Relaxed point defects in HfSn3O8 (Pmn21)

Each is one defect in a periodic cell, named by the atoms that it adds and removes. Nearby atoms may have rearranged, and its site needn't be the most stable one. Unless it was free, the lattice is the bulk crystal's, which may come from another functional.

Hf in place of one O atom (Hf13O95Sn36, charge +4), loosely relaxed in r2SCAN:
144
Lattice="0 0 9.5651 9.614 0 0 0 19.1208 0" pbc="T T T"
Sn 0.014 5.981 0.024
Sn 3.216 5.991 0.027
Sn 6.415 5.982 0.023
Sn 3.223 15.492 0.013
Hf 3.221 1.192 0.052
Sn 3.202 10.74 0.055
O 8.043 14.437 0.675
O 1.575 0.214 0.912
O 4.867 0.208 0.917
O 8.031 0.306 0.89
O 1.592 9.793 0.9
O 4.818 9.807 0.91
O 1.57 14.615 0.9
O 4.877 14.589 0.892
O 1.612 5.074 0.955
O 4.82 5.074 0.956
O 8.022 5.077 0.954
O 8.011 10.064 1.106
O 0.142 12.178 1.332
O 6.266 12.171 1.349
O 6.442 7.5 1.443
O 9.596 7.494 1.445
O 0.019 2.684 1.451
O 3.218 2.656 1.482
O 6.418 2.685 1.455
O 3.214 7.45 1.48
O 3.162 12.244 1.514
O 3.234 16.924 1.493
O 6.649 16.729 1.63
O 9.423 16.751 1.653
Sn 8.017 11.916 2.145
Sn 1.618 3.622 2.398
Sn 4.818 3.623 2.399
Sn 8.025 3.613 2.387
Sn 1.607 8.365 2.391
Sn 4.819 8.367 2.394
Sn 4.792 13.165 2.402
Hf 7.922 15.262 2.437
Hf 1.626 17.872 2.374
Hf 4.797 17.9 2.418
Sn 8.02 8.308 2.452
Sn 1.562 13.237 2.473
Hf 8.042 18.271 2.457
O 0.005 4.515 3.336
O 3.218 4.545 3.314
O 6.43 4.512 3.339
O 3.213 9.345 3.272
O 6.441 9.365 3.296
O 9.601 9.357 3.297
O 3.243 14.145 3.309
O 6.495 14.174 3.26
O 3.217 18.797 3.295
O 0.09 18.872 3.326
O 6.368 18.875 3.319
O 4.816 2.147 3.83
O 8.031 2.088 3.781
O 1.624 2.151 3.834
O 1.602 6.927 3.854
O 4.831 6.929 3.856
O 8.022 6.902 3.899
O 1.552 11.711 3.909
O 4.876 11.72 3.884
O 1.628 16.472 3.898
O 4.878 16.457 3.919
O 7.986 16.566 3.979
O 8.03 11.677 4.057
Sn 3.215 10.762 4.742
Hf 3.219 1.249 4.772
Hf 0.035 1.286 4.805
Hf 6.409 1.288 4.8
Sn 6.407 5.95 4.789
Sn 0.026 5.951 4.788
Sn 3.216 5.985 4.765
Sn 3.233 15.557 4.807
Sn 0.052 10.641 4.907
Sn 6.382 10.654 4.899
Sn 0.089 15.502 4.915
Sn 6.364 15.524 5.019
O 1.619 0.301 5.698
O 4.825 0.301 5.695
O 8.027 0.284 5.661
O 1.627 5.042 5.7
O 4.806 5.041 5.699
O 8.024 5.068 5.732
O 8.02 9.747 5.744
O 1.67 9.771 5.727
O 4.764 9.783 5.723
O 1.676 14.53 5.705
O 4.778 14.525 5.714
O 8.024 14.523 5.669
O 3.219 2.676 6.244
O 0.042 7.411 6.234
O 6.386 7.411 6.234
O 3.217 12.184 6.219
O 0.013 2.696 6.264
O 6.426 2.696 6.26
O 3.215 7.392 6.257
O 0.018 12.129 6.31
O 6.413 12.131 6.309
O 0.019 16.96 6.298
O 3.233 17.001 6.258
O 6.42 16.981 6.361
Sn 8.02 8.235 7.135
Sn 1.632 3.632 7.193
Sn 4.806 3.629 7.192
Sn 8.025 3.651 7.203
Sn 1.642 8.311 7.189
Sn 4.786 8.311 7.184
Sn 1.643 13.097 7.16
Sn 4.786 13.084 7.162
Sn 8.028 13.078 7.161
Hf 1.635 17.985 7.16
Hf 4.804 18.018 7.183
Hf 8.038 18.03 7.17
O 0.027 14.087 7.985
O 6.41 14.082 7.974
O 0.025 4.53 8.135
O 6.41 4.529 8.134
O 3.22 4.551 8.122
O 6.44 9.229 8.063
O 9.596 9.231 8.061
O 3.216 9.275 8.129
O 3.22 14.065 8.098
O 0.024 18.881 8.09
O 3.211 18.871 8.111
O 6.433 18.891 8.097
O 1.658 2.142 8.634
O 4.786 2.135 8.632
O 8.027 2.152 8.608
O 8.022 6.885 8.65
O 1.656 11.658 8.6
O 4.765 11.668 8.622
O 8.033 16.506 8.629
O 1.609 6.91 8.671
O 4.821 6.91 8.67
O 8.01 11.668 8.676
O 1.648 16.528 8.673
O 4.79 16.525 8.673
Sn 0.078 10.685 9.41
Sn 6.338 10.678 9.417
Sn 0.052 15.54 9.397
Sn 6.389 15.536 9.362
Hf 0.044 1.285 9.519
Hf 6.4 1.284 9.529

Hf in place of one O atom (Hf13O95Sn36, charge +6), loosely relaxed in r2SCAN:
144
Lattice="0 0 9.5651 9.614 0 0 0 19.1208 0" pbc="T T T"
Hf 3.234 1.317 0.013
Hf 6.379 1.317 0.012
Sn 3.223 6.04 0.009
Sn 6.391 6.04 0.009
Sn 0.001 10.661 0.041
Sn 3.22 10.706 0.006
Sn 6.394 10.706 0.006
Sn 0.001 15.395 0.038
O 1.587 0.219 0.863
O 8.025 0.219 0.863
O 1.587 5.115 0.933
O 8.027 5.115 0.933
O 4.807 14.49 0.896
O 4.806 0.341 0.967
O 4.807 5.089 0.952
O 1.622 9.842 0.983
O 4.807 9.823 0.959
O 7.993 9.842 0.983
O 1.633 14.633 0.98
O 7.982 14.633 0.98
O 0 7.486 1.449
O 0.001 12.231 1.392
O 3.239 12.217 1.444
O 6.376 12.217 1.444
O 3.439 16.894 1.368
O 6.174 16.894 1.369
O -0.001 2.698 1.477
O 3.209 2.718 1.451
O 6.403 2.718 1.45
O 3.205 7.455 1.478
O 6.409 7.455 1.478
O 0.001 16.984 1.518
Hf 1.819 17.698 1.978
Hf 7.795 17.698 1.977
Sn 1.635 13.036 2.335
Sn 7.98 13.036 2.335
Sn 1.625 3.708 2.358
Sn 4.807 3.668 2.414
Sn 7.988 3.707 2.358
Sn 1.606 8.351 2.414
Sn 4.807 8.361 2.414
Sn 8.009 8.351 2.414
Sn 4.808 13.123 2.437
Hf 4.806 18.053 2.475
O 0.001 14.038 3.171
O 3.047 18.769 3.214
O 6.566 18.766 3.214
O 0 9.262 3.343
O 3.171 14.155 3.295
O 6.445 14.155 3.294
O 3.209 4.499 3.379
O 6.405 4.499 3.379
O 3.197 9.26 3.359
O 6.418 9.26 3.359
O -0.001 4.242 3.578
O 1.675 2.119 3.725
O 7.938 2.117 3.724
O 4.807 2.017 3.77
O 1.576 6.818 3.809
O 8.038 6.818 3.81
O 4.807 6.884 3.85
O 1.605 11.689 3.851
O 4.808 11.7 3.878
O 8.01 11.689 3.851
O 1.429 16.644 3.903
O 4.807 16.575 3.944
O 8.185 16.643 3.903
Hf 3.203 1.189 4.735
Hf 6.411 1.188 4.735
Hf 0 1.876 4.743
Sn 0.001 10.729 4.75
Sn 0 5.991 4.831
Sn 3.206 6.014 4.793
Sn 6.408 6.013 4.793
Sn 3.205 10.719 4.781
Sn 6.41 10.719 4.781
Sn 3.22 15.551 4.796
Sn 6.394 15.551 4.795
Hf 0 17.866 4.755
Sn 0 14.905 4.896
O 1.327 0.18 5.411
O 8.286 0.181 5.412
O 4.807 0.166 5.564
O 4.807 5.027 5.696
O 1.616 5.057 5.746
O 7.997 5.057 5.746
O 4.807 9.847 5.723
O 1.579 9.899 5.759
O 8.036 9.899 5.759
O 1.706 14.597 5.778
O 7.908 14.597 5.778
O 4.807 14.663 5.757
O 0.001 12.432 6.064
O 3.151 2.586 6.232
O 6.462 2.585 6.232
O 0 7.466 6.236
O 3.199 7.473 6.22
O 6.415 7.473 6.22
O 3.203 12.21 6.212
O 6.412 12.21 6.212
O 3.079 17.044 6.245
O 6.535 17.044 6.246
O 0 2.784 6.393
O -0.001 16.892 6.368
Sn 4.807 3.597 7.124
Sn 4.807 13.074 7.133
Hf 4.807 17.854 7.092
Sn 1.605 8.383 7.167
Sn 4.807 8.381 7.163
Sn 8.009 8.383 7.167
Sn 1.622 13.016 7.211
Sn 7.993 13.016 7.212
Sn 1.645 3.735 7.28
Sn 7.969 3.735 7.28
Hf 1.677 17.972 7.435
Hf 7.937 17.972 7.435
O 0.001 14.098 8.047
O 0 9.253 8.133
O 3.204 9.289 8.1
O 6.411 9.289 8.101
O 3.188 14.03 8.057
O 6.428 14.031 8.057
O 0 18.924 8.061
O 3.279 18.899 8.078
O 6.335 18.899 8.078
O 3.268 4.513 8.153
O 6.345 4.513 8.154
O 0 4.552 8.19
O 4.807 16.37 8.523
O 4.806 2.142 8.594
O 1.611 2.157 8.627
O 8.002 2.157 8.626
O 1.626 6.894 8.599
O 4.807 6.925 8.622
O 7.988 6.894 8.598
O 4.808 11.67 8.632
O 1.582 11.634 8.659
O 8.033 11.635 8.659
O 1.608 16.557 8.84
O 8.008 16.559 8.841
Sn 0 6.087 9.549
Sn 3.26 15.383 9.519
Sn 6.354 15.384 9.519
Hf -0.001 1.331 9.557

Hf in place of one O atom (Hf13O95Sn36, charge +3, atomic moments summing to 0.9 μB), loosely relaxed in r2SCAN:
144
Lattice="0 0 9.5651 9.614 0 0 0 19.1208 0" pbc="T T T"
Sn 0 5.991 0.016
Sn 3.207 5.991 0.019
Sn 6.406 5.991 0.019
Sn -0.001 10.592 0.019
Sn 3.22 10.69 0.003
Sn 6.392 10.688 0.001
Sn 3.208 15.535 0.039
Sn 6.406 15.533 0.041
O 1.595 0.345 0.879
O 4.807 0.305 0.899
O 8.019 0.344 0.879
O 1.601 5.063 0.933
O 4.807 5.054 0.927
O 8.013 5.063 0.933
O 1.632 9.795 0.968
O 4.806 9.815 0.969
O 7.98 9.795 0.968
O 4.806 14.647 1.015
O 1.402 14.742 1.054
O 8.214 14.734 1.061
O 0 2.693 1.426
O 3.208 2.682 1.429
O 6.406 2.682 1.43
O 9.613 12.08 1.429
O 3.2 12.209 1.436
O 6.407 12.208 1.432
O 0 17.063 1.38
O 3.164 17.057 1.411
O 6.45 17.056 1.411
O 3.21 7.433 1.477
O 6.403 7.433 1.477
O -0.001 7.454 1.459
Hf 4.807 17.924 2.321
Sn 1.607 3.623 2.377
Sn 4.807 3.622 2.382
Sn 8.007 3.622 2.377
Sn 1.608 8.331 2.412
Sn 4.806 8.347 2.415
Sn 8.005 8.331 2.413
Sn 1.592 12.944 2.407
Sn 8.017 12.938 2.397
Sn 4.806 13.109 2.411
Hf 1.67 18.167 2.374
Hf 7.945 18.165 2.374
Hf 0.004 15.509 2.652
O 0 4.497 3.339
O 3.204 4.519 3.324
O 6.411 4.519 3.324
O 0 9.269 3.335
O 3.201 9.274 3.342
O 6.413 9.274 3.342
O 3.175 14.027 3.309
O 6.443 14.027 3.303
O 0 18.858 3.322
O 3.253 18.859 3.334
O 6.361 18.859 3.334
O 1.565 16.351 3.619
O 8.052 16.351 3.618
O 1.619 2.112 3.78
O 4.808 2.15 3.825
O 7.996 2.112 3.781
O 4.809 16.409 3.766
O 1.6 6.891 3.854
O 4.807 6.898 3.856
O 8.013 6.891 3.854
O 1.599 11.625 3.934
O 8.017 11.626 3.931
O 4.808 11.655 3.868
Sn 3.226 15.51 4.732
Sn 6.391 15.509 4.73
Hf 0.001 1.308 4.763
Hf 3.224 1.276 4.8
Hf 6.39 1.276 4.8
Sn 0 5.975 4.772
Sn 3.208 5.98 4.771
Sn 6.406 5.98 4.771
Sn 0 10.653 4.836
Sn 3.224 10.69 4.819
Sn 6.391 10.691 4.818
Sn 0 15.165 5.457
O 1.586 0.315 5.678
O 4.807 0.315 5.72
O 8.028 0.315 5.678
O 1.603 5.067 5.703
O 4.807 5.058 5.697
O 8.01 5.067 5.703
O 4.807 9.77 5.725
O 4.808 14.613 5.744
O 1.611 9.82 5.78
O 8.003 9.821 5.78
O 1.84 14.525 5.87
O 7.774 14.527 5.872
O 3.17 17.035 6.112
O 6.444 17.035 6.112
O 0 2.717 6.224
O 3.203 2.713 6.234
O 6.41 2.712 6.234
O 0 7.431 6.228
O 3.207 7.419 6.242
O 6.406 7.419 6.242
O 0 12.247 6.208
O 3.261 12.146 6.293
O 6.354 12.146 6.293
O 0 16.933 6.354
Hf 4.807 17.889 7.11
Hf 1.633 18.027 7.133
Hf 7.981 18.025 7.133
Sn 1.605 3.662 7.172
Sn 4.807 3.66 7.175
Sn 8.009 3.662 7.172
Sn 1.61 8.308 7.179
Sn 4.806 8.322 7.186
Sn 8.004 8.308 7.178
Sn 1.669 12.975 7.224
Sn 7.946 12.976 7.224
Sn 4.807 13.15 7.23
O 0.001 14.151 7.85
O 0 4.53 8.128
O 3.205 4.546 8.117
O 6.409 4.547 8.117
O -0.001 9.231 8.1
O 3.204 9.261 8.108
O 6.41 9.26 8.107
O 3.235 18.832 8.078
O 6.38 18.832 8.079
O 0 18.856 8.089
O 3.184 13.98 8.253
O 6.431 13.979 8.255
O 1.618 2.144 8.558
O 7.996 2.144 8.558
O 4.807 2.157 8.578
O 1.603 6.893 8.648
O 8.011 6.893 8.648
O 4.808 16.413 8.599
O 1.678 16.461 8.564
O 7.938 16.458 8.566
O 4.807 6.901 8.653
O 1.572 11.618 8.689
O 8.04 11.619 8.69
O 4.806 11.652 8.662
Sn 0.002 15.616 9.247
Hf 0 1.309 9.485
Hf 3.226 1.264 9.514
Hf 6.389 1.264 9.514

Hf in place of one O atom (Hf13O95Sn36, charge +5, atomic moments summing to 0.6 μB), relaxed in r2SCAN:
144
Lattice="0 0 9.5651 9.614 0 0 0 19.1208 0" pbc="T T T"
Sn 0.021 5.976 0.026
Sn 3.219 5.993 0.03
Sn 6.419 5.977 0.026
Sn 3.228 10.702 0.014
Sn 3.225 15.485 0.026
Hf 3.216 1.206 0.062
O 8.036 14.448 0.659
O 1.564 0.207 0.913
O 8.023 0.323 0.899
O 1.603 9.822 0.905
O 4.846 9.796 0.886
O 1.562 14.599 0.935
O 4.911 14.585 0.882
O 4.854 0.231 0.952
O 1.617 5.078 0.962
O 4.821 5.076 0.96
O 8.025 5.079 0.962
O 8.04 10.025 1.064
O 0.127 12.198 1.348
O 6.449 7.49 1.449
O 9.613 7.493 1.445
O 6.318 12.164 1.356
O 0.018 2.693 1.464
O 3.209 2.659 1.493
O 6.415 2.691 1.46
O 3.221 7.465 1.47
O 3.256 12.205 1.464
O 3.24 16.91 1.51
O 6.596 16.774 1.632
O 9.38 16.756 1.652
Sn 8.033 11.778 2.176
Sn 1.616 3.635 2.409
Sn 4.814 3.629 2.402
Sn 8.022 3.62 2.396
Sn 1.617 8.37 2.385
Sn 4.83 8.369 2.385
Sn 1.681 13.114 2.371
Sn 4.843 13.156 2.405
Hf 7.777 15.336 2.371
Hf 1.612 17.865 2.353
Hf 4.776 17.929 2.443
Sn 8.031 8.277 2.45
Hf 8.051 18.319 2.472
O 0.002 4.507 3.349
O 3.219 4.545 3.32
O 3.225 9.356 3.258
O 6.472 9.399 3.263
O 9.595 9.388 3.27
O 3.249 14.12 3.276
O 6.459 14.198 3.304
O 3.172 18.781 3.319
O 0.105 18.868 3.348
O 6.428 4.497 3.354
O 6.369 18.861 3.351
O 4.804 2.137 3.824
O 8.026 2.062 3.765
O 1.616 2.155 3.843
O 1.602 6.935 3.852
O 4.842 6.936 3.852
O 8.026 6.891 3.9
O 1.555 11.719 3.886
O 4.888 11.717 3.887
O 1.553 16.398 3.859
O 4.864 16.468 3.941
O 8.035 16.521 3.992
O 8.049 11.715 4.092
Sn 3.228 10.753 4.739
Hf 0.031 1.296 4.822
Hf 3.205 1.257 4.781
Hf 6.401 1.302 4.807
Sn 0.029 5.946 4.789
Sn 6.41 5.944 4.79
Sn 3.221 5.99 4.756
Sn 3.207 15.546 4.779
Sn 0.058 10.627 4.913
Sn 6.39 10.641 4.904
Sn 6.346 15.508 5.042
Sn 0.057 15.607 5.024
O 8.049 14.511 5.643
O 1.61 0.317 5.732
O 4.816 0.293 5.687
O 8.018 0.296 5.68
O 1.632 5.046 5.698
O 4.805 5.045 5.699
O 8.026 5.064 5.733
O 8.027 9.736 5.737
O 1.683 9.764 5.706
O 4.771 9.775 5.718
O 1.628 14.509 5.656
O 4.745 14.526 5.719
O 0.047 7.406 6.228
O 3.225 7.391 6.249
O 6.397 7.405 6.23
O 3.208 12.184 6.209
O 3.176 16.998 6.243
O 0.009 2.702 6.271
O 3.218 2.677 6.252
O 6.418 2.7 6.266
O 0.036 12.108 6.323
O 6.42 12.131 6.294
O 0.007 17.023 6.374
O 6.436 16.972 6.373
Sn 8.029 8.225 7.135
Sn 4.783 13.072 7.148
Sn 8.041 13.06 7.143
Hf 4.784 17.998 7.147
Sn 1.631 3.642 7.194
Sn 4.802 3.642 7.197
Sn 8.022 3.659 7.208
Sn 1.647 8.293 7.173
Sn 4.801 8.298 7.177
Sn 1.644 13.103 7.156
Hf 1.632 18.025 7.213
Hf 8.012 18.088 7.218
O 6.42 14.085 7.917
O 0.001 9.231 8.041
O 6.453 9.229 8.046
O 0.026 14.105 7.968
O 0.025 4.519 8.148
O 6.409 4.527 8.141
O 3.217 4.552 8.129
O 3.22 9.266 8.103
O 3.216 14.066 8.097
O 0.012 18.906 8.127
O 3.234 18.869 8.128
O 6.381 18.894 8.111
O 1.657 2.141 8.632
O 4.774 2.149 8.643
O 8.013 2.146 8.604
O 1.674 11.684 8.62
O 4.785 11.663 8.604
O 4.764 16.511 8.646
O 8.022 16.522 8.637
O 1.613 6.905 8.667
O 4.828 6.908 8.67
O 8.029 6.883 8.655
O 8.03 11.668 8.667
O 1.644 16.531 8.715
Sn 6.376 15.532 9.287
Sn 0.1 10.684 9.382
Sn 6.357 10.676 9.394
Sn 0.041 15.537 9.408
Hf 0.037 1.32 9.531
Hf 6.382 1.299 9.537

Sn in place of one O atom (Hf12O95Sn37, charge +2), loosely relaxed in r2SCAN:
144
Lattice="0 0 9.5651 9.614 0 0 0 19.1208 0" pbc="T T T"
Sn 9.612 5.844 0.029
O 1.569 9.812 0.849
O 1.601 0.3 0.923
O 4.806 0.293 0.914
O 8.011 0.301 0.923
O 1.626 5.021 0.938
O 4.804 4.995 0.913
O 7.982 5.023 0.941
O 8.061 9.814 0.883
O 1.59 14.602 0.889
O 4.808 14.626 0.929
O 8.025 14.6 0.89
O 4.806 9.872 0.965
O 9.613 2.684 1.441
O 3.247 7.396 1.434
O 6.345 7.39 1.425
O 3.207 12.267 1.389
O 6.41 12.265 1.392
O -0.001 17.016 1.433
O 3.198 17.001 1.436
O 6.415 17.001 1.436
O 3.204 2.66 1.462
O 6.406 2.662 1.461
O 9.607 7.358 1.458
O 0.005 12.045 1.609
Sn 7.946 8.227 2.267
Sn 1.648 8.25 2.282
Sn 1.603 3.569 2.401
Sn 4.805 3.582 2.4
Sn 8.008 3.568 2.401
Sn 4.8 8.385 2.397
Sn 4.808 13.148 2.35
Sn 1.664 13.254 2.379
Sn 7.954 13.253 2.381
Hf 1.607 17.945 2.375
Hf 4.807 17.932 2.367
Hf 8.007 17.945 2.376
Sn 0.011 10.547 3.189
O 3.196 4.544 3.296
O 6.417 4.545 3.296
O 9.613 4.545 3.295
O 3.173 9.285 3.281
O 6.448 9.281 3.268
O 0.002 14.07 3.288
O 3.247 14.099 3.317
O 6.37 14.1 3.316
O 0 18.832 3.322
O 3.207 18.84 3.313
O 6.407 18.84 3.313
O 1.703 11.67 3.691
O 7.917 11.666 3.685
O 1.598 2.127 3.834
O 4.806 2.136 3.837
O 8.015 2.126 3.834
O 4.809 11.667 3.805
O 1.607 16.438 3.811
O 8.008 16.438 3.811
O 4.808 16.476 3.841
O 4.808 6.931 3.858
O 1.586 6.957 3.879
O 8.03 6.963 3.877
Hf 0 1.19 4.77
Hf 3.207 1.196 4.767
Hf 6.406 1.196 4.768
Sn 0.001 5.952 4.774
Sn 3.215 5.957 4.763
Sn 6.397 5.955 4.765
Sn 3.228 10.764 4.76
Sn 6.391 10.763 4.754
Sn 0 15.555 4.762
Sn 3.215 15.558 4.78
Sn 6.4 15.558 4.78
O 1.602 0.293 5.708
O 4.806 0.295 5.706
O 8.01 0.293 5.708
O 4.805 4.998 5.651
O 1.601 5.065 5.702
O 8.013 5.067 5.701
O 4.811 9.816 5.699
O 1.6 14.618 5.69
O 4.808 14.612 5.705
O 8.015 14.617 5.69
Sn 9.61 10.442 5.836
O 1.898 9.719 5.891
O 7.711 9.717 5.895
O -0.001 2.681 6.209
O 3.201 2.67 6.219
O 6.411 2.671 6.217
O 3.173 12.253 6.208
O 6.446 12.253 6.206
O -0.001 17.004 6.21
O 3.204 17.007 6.218
O 6.409 17.008 6.217
O 3.263 7.325 6.296
O 6.352 7.322 6.299
O 0 7.453 6.252
O 0 12.33 6.401
Sn 1.603 3.579 7.146
Sn 4.805 3.591 7.146
Sn 8.009 3.577 7.144
Sn 4.81 13.133 7.124
Sn 1.693 8.196 7.225
Sn 7.924 8.194 7.226
Sn 4.81 8.365 7.195
Sn 1.635 13.269 7.215
Sn 7.981 13.267 7.216
Hf 1.604 17.937 7.155
Hf 4.807 17.941 7.162
Hf 8.009 17.937 7.155
O 0.001 9.451 7.827
O 3.194 4.528 8.066
O 6.417 4.527 8.063
O 9.612 4.52 8.068
O 0 14.137 8.139
O 3.252 14.089 8.111
O 6.367 14.088 8.113
O 0 18.831 8.105
O 3.202 18.848 8.094
O 6.411 18.849 8.094
O 3.223 9.198 8.204
O 6.398 9.193 8.217
O 1.598 2.14 8.602
O 4.806 2.149 8.604
O 8.014 2.14 8.602
O 4.804 6.866 8.64
O 4.812 11.639 8.561
O 1.613 11.72 8.616
O 8.005 11.71 8.623
O 1.62 16.457 8.611
O 4.808 16.478 8.623
O 7.995 16.457 8.612
O 1.567 6.884 8.723
O 8.042 6.883 8.726
Sn 0.006 10.788 9.449
Hf -0.001 1.206 9.545
Hf 3.205 1.214 9.546
Hf 6.407 1.214 9.546
Sn 6.382 5.912 9.548
Sn 3.22 10.767 9.543
Sn 3.225 5.918 9.553
Sn 6.399 10.762 9.554
Sn 0.001 15.599 9.557
Sn 3.219 15.557 9.559
Sn 6.397 15.558 9.561

Sn in place of one O atom (Hf12O95Sn37, charge +4), loosely relaxed in r2SCAN:
144
Lattice="0 0 9.5651 9.614 0 0 0 19.1208 0" pbc="T T T"
Sn 0 5.995 0.013
Sn 3.206 5.998 0.012
Sn 6.408 5.998 0.012
Sn 3.213 15.523 0.015
Sn 6.401 15.522 0.017
O 1.592 0.299 0.917
O 8.021 0.299 0.918
O 1.602 5.074 0.94
O 4.807 5.067 0.931
O 8.012 5.074 0.94
O 4.807 9.777 0.904
O 4.806 0.285 0.952
O 1.618 9.855 0.973
O 7.996 9.855 0.973
O 1.466 14.613 0.966
O 4.806 14.605 0.964
O 8.149 14.611 0.97
O 0 7.477 1.443
O 3.297 12.168 1.39
O 6.316 12.167 1.39
O 0 2.706 1.464
O 3.203 2.687 1.457
O 6.41 2.687 1.457
O 3.201 7.453 1.464
O 6.412 7.453 1.464
O 0 12.151 1.471
O -0.001 16.899 1.451
O 3.151 16.961 1.493
O 6.462 16.961 1.493
Sn 1.698 12.87 2.292
Sn 7.915 12.869 2.29
Sn 1.608 3.641 2.398
Sn 4.807 3.632 2.391
Sn 8.007 3.641 2.398
Sn 1.606 8.345 2.404
Sn 8.009 8.345 2.404
Sn 4.807 8.355 2.398
Sn 4.807 13.144 2.42
Hf 4.807 17.901 2.357
Hf 1.649 18.099 2.392
Hf 7.965 18.098 2.392
Sn 0.003 15.215 2.58
O 0 4.513 3.348
O 3.208 4.529 3.333
O 6.406 4.529 3.332
O 0 9.298 3.313
O 3.204 9.316 3.306
O 6.411 9.316 3.306
O 3.137 14.049 3.257
O 6.477 14.051 3.253
O 0 18.841 3.327
O 3.225 18.807 3.36
O 6.389 18.806 3.361
O 1.618 2.121 3.798
O 4.807 2.137 3.822
O 7.996 2.121 3.799
O 1.423 16.337 3.828
O 8.193 16.335 3.829
O 4.807 16.389 3.817
O 1.602 6.907 3.854
O 4.807 6.916 3.854
O 8.013 6.907 3.854
O 1.583 11.686 3.902
O 4.808 11.698 3.872
O 8.032 11.687 3.901
Hf 0 1.304 4.766
Hf 3.222 1.271 4.796
Hf 6.392 1.271 4.797
Sn 0 5.983 4.775
Sn 3.209 5.986 4.774
Sn 6.405 5.986 4.774
Sn 0 10.666 4.819
Sn 3.221 10.708 4.802
Sn 6.394 10.708 4.802
Sn 3.201 15.491 4.761
Sn 6.412 15.491 4.76
Sn -0.001 15.548 5.332
O 1.589 0.325 5.705
O 4.806 0.282 5.703
O 8.024 0.325 5.705
O 1.603 5.068 5.709
O 4.807 5.061 5.705
O 8.011 5.068 5.709
O 1.617 9.816 5.732
O 4.807 9.8 5.717
O 7.997 9.816 5.731
O 1.64 14.485 5.695
O 7.972 14.487 5.698
O 4.807 14.582 5.714
O 0 2.704 6.239
O 3.21 2.694 6.248
O 6.404 2.693 6.249
O 0 7.441 6.218
O 3.207 7.427 6.23
O 6.407 7.427 6.23
O 3.23 12.189 6.246
O 6.384 12.189 6.247
O 3.126 16.999 6.176
O 6.487 16.999 6.175
O 0 12.153 6.26
O 0 17.071 6.474
Hf 4.807 17.869 7.093
Sn 1.607 3.649 7.179
Sn 8.008 3.649 7.179
Sn 4.807 3.652 7.188
Sn 1.606 8.311 7.156
Sn 4.807 8.321 7.161
Sn 8.009 8.311 7.156
Sn 1.631 13.01 7.18
Sn 7.983 13.011 7.181
Sn 4.807 13.131 7.207
Hf 1.655 18.119 7.225
Hf 7.958 18.119 7.225
O 0 14.134 7.889
O 0 4.511 8.142
O 3.203 4.542 8.121
O 6.412 4.543 8.121
O 0 9.26 8.07
O 3.195 9.264 8.067
O 6.42 9.264 8.067
O 3.172 14.04 8.141
O 6.442 14.038 8.145
O 3.288 18.848 8.114
O 6.326 18.848 8.114
O -0.001 18.895 8.16
O 1.623 2.125 8.588
O 7.99 2.126 8.589
O 4.807 2.166 8.63
O 1.599 6.903 8.638
O 4.807 6.912 8.644
O 8.015 6.903 8.639
O 4.807 11.637 8.607
O 4.808 16.428 8.621
O 1.67 16.498 8.612
O 7.944 16.497 8.612
O 1.585 11.676 8.704
O 8.03 11.676 8.705
Sn 0.001 15.61 9.237
Hf 0 1.331 9.545
Sn 0 10.63 9.547
Sn 3.226 10.666 9.52
Sn 6.389 10.665 9.52
Hf 3.23 1.266 9.563
Hf 6.383 1.266 9.563
